Relaxed structures: Cs2SnSb2

One point defect at a time was put into Cs2SnSb2: Sn vacancy; Sb vacancy. The perfect cell has 30 atoms. Its lattice was held, and the atoms relaxed.

Cs2SnSb2 (C2/c), relaxed in HSE06:
{"group": "C2/c", "cell": {"a": 11.109, "b": 15.636, "c": 7.534, "beta": 132.7}, "sites": [["Cs", "8f", 0.1721, 0.3585, 0.1723], ["Sb", "8f", 0.1735, 0.1017, 0.1734], ["Sn", "4e", 0, 0.0001, 0.25]]}

Cs2SnSb2 (C2/c), relaxed in PBEsol:
{"group": "C2/c", "cell": {"a": 10.921, "b": 15.406, "c": 7.429, "beta": 132.87}, "sites": [["Cs", "8f", 0.1729, 0.359, 0.1732], ["Sb", "8f", 0.1773, 0.1046, 0.177], ["Sn", "4e", 0, 0.0002, 0.25]]}

Cs2SnSb2 (C2/c), relaxed in r2SCAN:
{"group": "C2/c", "cell": {"a": 11.096, "b": 15.679, "c": 7.524, "beta": 132.69}, "sites": [["Cs", "8f", 0.1711, 0.3581, 0.1714], ["Sb", "8f", 0.1745, 0.1023, 0.1743], ["Sn", "4e", 0, 0.0001, 0.25]]}

A neutral Sn vacancy in Cs2SnSb2 (C2/c), 30-atom cell, relaxed in HSE06:
{"group": "C2", "cell": {"a": 11.109, "b": 15.636, "c": 17.138, "beta": 104.25}, "sites": [["Cs", "4c", 0.0238, 0.6049, 0.6454], ["Cs", "4c", 0.0466, 0.3907, 0.1396], ["Cs", "4c", 0.1181, 0.1052, 0.7039], ["Cs", "4c", 0.1565, 0.8991, 0.2038], ["Cs", "4c", 0.1739, 0.1169, 0.9701], ["Cs", "4c", 0.1979, 0.89, 0.4778], ["Sb", "4c", 0.0191, 0.3466, 0.6429], ["Sb", "4c", 0.023, 0.6267, 0.0858], ["Sb", "4c", 0.11, 0.8451, 0.7024], ["Sb", "4c", 0.1195, 0.8732, 0.983], ["Sb", "4c", 0.1586, 0.1561, 0.182], ["Sb", "4c", 0.2011, 0.1466, 0.4697], ["Sn", "2b", 0, 0.2458, 0.5], ["Sn", "4c", 0.1324, 0.7509, 0.8565], ["Sn", "4c", 0.1855, 0.2498, 0.3274]]}

A neutral Sn vacancy in Cs2SnSb2 (C2/c), 30-atom cell, relaxed in PBEsol:
{"group": "C2", "cell": {"a": 10.921, "b": 15.406, "c": 16.877, "beta": 104.56}, "sites": [["Cs", "4c", 0.0267, 0.6054, 0.645], ["Cs", "4c", 0.0371, 0.3895, 0.1405], ["Cs", "4c", 0.123, 0.1069, 0.705], ["Cs", "4c", 0.151, 0.899, 0.2063], ["Cs", "4c", 0.1737, 0.1165, 0.9719], ["Cs", "4c", 0.1985, 0.8895, 0.4789], ["Sb", "4c", 0.0237, 0.3486, 0.6441], ["Sb", "4c", 0.0267, 0.6267, 0.0866], ["Sb", "4c", 0.1113, 0.849, 0.7004], ["Sb", "4c", 0.1225, 0.8738, 0.9861], ["Sb", "4c", 0.1537, 0.1531, 0.1814], ["Sb", "4c", 0.2033, 0.1435, 0.4708], ["Sn", "2b", 0, 0.2449, 0.5], ["Sn", "4c", 0.135, 0.7515, 0.8558], ["Sn", "4c", 0.1836, 0.2496, 0.3275]]}

A neutral Sn vacancy in Cs2SnSb2 (C2/c), 30-atom cell, relaxed in r2SCAN:
{"group": "C2", "cell": {"a": 11.096, "b": 15.679, "c": 17.115, "beta": 104.23}, "sites": [["Cs", "4c", 0.0238, 0.6047, 0.6462], ["Cs", "4c", 0.0411, 0.3894, 0.1382], ["Cs", "4c", 0.1234, 0.1059, 0.7046], ["Cs", "4c", 0.1549, 0.9, 0.2059], ["Cs", "4c", 0.1726, 0.1172, 0.97], ["Cs", "4c", 0.1977, 0.8899, 0.478], ["Sb", "4c", 0.0211, 0.3468, 0.6432], ["Sb", "4c", 0.0231, 0.6263, 0.0861], ["Sb", "4c", 0.1119, 0.8467, 0.7013], ["Sb", "4c", 0.1203, 0.8741, 0.9836], ["Sb", "4c", 0.1569, 0.155, 0.1822], ["Sb", "4c", 0.2015, 0.1453, 0.47], ["Sn", "2b", 0, 0.245, 0.5], ["Sn", "4c", 0.1336, 0.7515, 0.8562], ["Sn", "4c", 0.1842, 0.2495, 0.3275]]}

A neutral Sb vacancy in Cs2SnSb2 (C2/c), 30-atom cell, spin-polarized, relaxed in HSE06:
29
Lattice="-4.082 7.8182 -3.7671 -4.082 -7.8182 -3.7671 -8.1639 0 15.0684" pbc="T T T"
Sn -7.913 0.223 -5.535
Cs -5.559 -2.286 -3.841
Sn -8.114 -0.119 -1.863
Sb -5.44 6.235 -0.073
Cs -6.768 -5.748 0.006
Sb -9.574 1.537 -0.027
Sb -1.468 1.583 0.014
Cs -2.595 -2.084 0.107
Sb -6.739 -1.718 0.058
Cs -5.47 2.23 0.136
Sn -8.129 -0.018 1.867
Sb -9.593 -1.586 3.735
Cs -10.845 2.2 3.728
Cs -9.59 -5.612 3.773
Cs -5.469 -2.242 3.817
Sb -6.727 1.563 3.768
Cs -6.8 5.568 3.791
Sn -8.18 -0.012 5.637
Cs -13.664 2.249 7.343
Sb -10.863 -6.231 7.502
Cs -10.905 -2.187 7.507
Sb -14.966 -1.593 7.505
Sb -6.787 -1.604 7.532
Sb -9.593 1.598 7.502
Cs -9.631 5.62 7.559
Sn -8.214 -0.009 9.404
Sb -9.685 -1.529 11.299
Cs -10.708 2.312 11.324
Sn -8.206 0.021 13.202

A neutral Sb vacancy in Cs2SnSb2 (C2/c), 30-atom cell, spin-polarized, relaxed in PBEsol:
29
Lattice="-4.0019 7.7032 -3.7147 -4.0019 -7.7032 -3.7147 -8.0039 0 14.8589" pbc="T T T"
Sn -7.833 0.134 -5.398
Cs -5.449 -2.263 -3.738
Sn -7.896 -0.01 -1.972
Sb -9.412 1.58 -0.072
Cs -6.661 -5.642 0.026
Sb -6.581 -1.683 -0.014
Sb -5.442 6.071 -0.038
Cs -2.579 -2.081 0.11
Sb -1.456 1.591 0.06
Cs -5.377 2.199 0.139
Sn -7.978 -0.001 1.796
Cs -10.614 2.17 3.641
Cs -9.4 -5.539 3.706
Cs -5.396 -2.195 3.734
Sb -9.434 -1.597 3.658
Sb -6.598 1.6 3.71
Cs -6.622 5.535 3.665
Sn -8.029 -0.013 5.554
Cs -13.387 2.2 7.27
Sb -10.602 -6.103 7.421
Cs -10.658 -2.165 7.409
Sb -6.62 -1.619 7.431
Sb -9.434 1.606 7.426
Cs -9.416 5.534 7.433
Sb -14.615 -1.616 7.455
Sn -8.039 -0.019 9.296
Sb -9.492 -1.557 11.199
Cs -10.495 2.243 11.185
Sn -8.01 0.022 13.063

A neutral Sb vacancy in Cs2SnSb2 (C2/c), 30-atom cell, spin-polarized, relaxed in r2SCAN:
29
Lattice="-4.0779 7.8394 -3.7618 -4.0779 -7.8394 -3.7618 -8.1558 0 15.0472" pbc="T T T"
Sn -7.926 0.198 -5.506
Cs -5.546 -2.3 -3.826
Sn -8.092 -0.093 -1.897
Sb -5.467 6.233 -0.06
Cs -6.763 -5.742 0.01
Sb -6.722 -1.714 0.039
Sb -9.573 1.557 -0.039
Sb -1.477 1.587 0.028
Cs -2.605 -2.129 0.097
Cs -5.46 2.24 0.138
Sn -8.12 -0.01 1.853
Sb -9.59 -1.594 3.72
Cs -10.839 2.216 3.719
Cs -9.567 -5.622 3.763
Cs -5.459 -2.247 3.812
Sb -6.717 1.583 3.765
Cs -6.787 5.589 3.766
Sn -8.174 -0.01 5.629
Cs -13.644 2.26 7.341
Sb -10.846 -6.236 7.497
Cs -10.889 -2.206 7.495
Sb -14.926 -1.602 7.508
Sb -6.771 -1.614 7.524
Sb -9.594 1.61 7.498
Cs -9.605 5.631 7.538
Sn -8.204 -0.008 9.398
Sb -9.674 -1.545 11.298
Cs -10.734 2.301 11.308
Sn -8.189 0.022 13.2
